Relaxed surfaces of LaAlGa (P-6m2)

Miller indices refer to the conventional cell with roughly a = 4.4 Å, c = 4.4 Å. A slab's termination, or an adsorbate's site, needn't be the most stable one. Unless it was free, the lattice is the bulk crystal's, which may come from another functional.

A (10-11) slab (5 Al, 5 Ga and 5 La atoms), relaxed in r2SCAN with the first 3 atoms held:
15
Lattice="4.3579 0 0 2.1789 5.8769 0 0 0 28.1763" pbc="T T F"
Al 4.358 1.949 13.606
La 2.179 4.483 14.088
Ga 2.179 1.141 14.57
Al 2.179 1.163 8.016
La 4.358 3.493 8.315
Ga 4.358 0.182 8.827
Al 2.179 4.296 10.667
La 2.179 0.975 11.244
Ga 4.358 3.549 11.675
Al 4.358 5.394 16.495
La 4.358 2.101 16.925
Ga 2.179 4.653 17.532
Al 2.179 2.873 19.37
La 4.358 5.45 19.887
Ga 4.358 1.81 20.107

A (0001) slab (4 Al, 4 Ga and 4 La atoms), relaxed in r2SCAN with the first 6 atoms held:
12
Lattice="4.3579 0 0 -2.1789 3.774 0 0 0 31.4075" pbc="T T F"
La 0 0 12.325
Ga 2.179 1.258 14.577
Al 0 2.516 14.577
La 0 0 16.83
Ga 2.179 1.258 19.082
Al 0 2.516 19.082
La 0 0 8.008
Ga 2.179 1.258 9.936
Al 0 2.516 10.091
La 0 0 21.396
Ga 2.179 1.258 23.225
Al 0 2.516 23.401

A (11-22) slab (20 Al, 20 Ga and 20 La atoms), relaxed in r2SCAN:
60
Lattice="6.2678 0 0 0 15.096 0 0 0 31.301" pbc="T T F"
La 0.129 0 7.93
Al 3.451 1.248 8.065
Ga 3.521 13.844 8.108
Ga 1.695 2.5 9.418
La 4.783 3.791 9.386
La 4.78 11.312 9.359
Al 1.715 12.581 9.401
Al 1.813 4.991 9.574
Ga 1.9 10.091 9.626
Al 0.037 1.276 10.909
La 3.218 7.548 10.906
Ga 0.058 13.817 10.902
Ga 0.17 6.272 11.005
Al 0.177 8.81 10.98
La 3.177 0.012 11.074
Ga 4.837 2.528 12.512
Al 4.821 5.038 12.495
Ga 4.842 10.051 12.493
Al 4.848 12.57 12.509
La 1.69 3.746 12.572
La 1.692 11.348 12.57
La 0.218 0 14.053
Al 3.356 1.263 14.112
Ga 3.318 6.3 14.067
La 0.189 7.546 14.05
Al 3.317 8.801 14.066
Ga 3.345 13.838 14.09
Ga 1.827 2.53 15.65
La 4.961 3.808 15.65
Al 1.827 5.053 15.65
Ga 1.827 10.054 15.65
La 4.961 11.302 15.65
Al 1.827 12.579 15.65
La 3.436 0 17.248
Al 0.298 1.263 17.189
Ga 0.336 6.3 17.234
Al 0.337 8.801 17.235
Ga 0.309 13.838 17.211
La 3.465 7.546 17.251
La 1.964 3.746 18.729
La 1.962 11.348 18.731
Ga 5.085 2.528 18.789
Al 5.101 5.038 18.806
Ga 5.08 10.051 18.808
Al 5.074 12.57 18.792
La 0.477 0.012 20.227
Ga 3.484 6.272 20.296
Al 3.477 8.81 20.321
Al 3.617 1.276 20.392
La 0.436 7.548 20.395
Ga 3.596 13.817 20.399
Al 1.841 4.991 21.727
Ga 1.754 10.091 21.675
Ga 1.959 2.5 21.883
La 5.139 3.791 21.915
La 5.142 11.312 21.942
Al 1.939 12.581 21.9
Al 0.203 1.248 23.236
Ga 0.133 13.844 23.193
La 3.525 0 23.371

A (10-12) slab (8 Al, 8 Ga and 8 La atoms), relaxed in r2SCAN with the first 10 atoms held:
24
Lattice="4.3579 0 0 0 8.7902 0 0 0 30.4688" pbc="T T F"
Al 0 5.624 12.333
Ga 2.179 4.543 12.978
La 2.179 7.858 13.623
Al 2.179 2.383 14.267
Ga 0 1.303 14.912
La 0 4.618 15.557
Al 0 7.932 16.201
Ga 2.179 6.852 16.846
La 2.179 1.377 17.491
Al 2.179 4.692 18.136
La 0 0.145 8.106
Al 0 3.515 8.65
Ga 2.179 2.249 9.01
La 2.179 5.56 9.797
Al 2.179 0.08 10.396
Ga 0 7.753 11
La 0 2.302 11.724
Ga 0 3.625 18.865
La 0 6.978 19.356
Al 0 1.376 20.008
Ga 2.179 0.223 20.537
La 2.179 3.499 21.398
Al 2.179 6.693 21.698
Ga 0 5.436 22.134
